Relaxed structures: Mg2SnPBr3

In Mg2SnPBr3, every Sn atom was replaced by Ge or Pb. Each began in the structure of Mg2SnPBr3, and the atoms and the lattice relaxed within its symmetry.

Mg2GePBr3 (P4/mmm), held on the lattice of Mg2SnPBr3, relaxed in LDA (Quantum ESPRESSO):
{"group": "P4/mmm", "cell": {"a": 5.561, "c": 5.491}, "sites": [["Br", "1a", 0, 0, 0], ["Br", "2e", 0, 0.5, 0.5], ["Ge", "1d", 0.5, 0.5, 0.5], ["Mg", "2f", 0, 0.5, 0], ["P", "1c", 0.5, 0.5, 0]]}
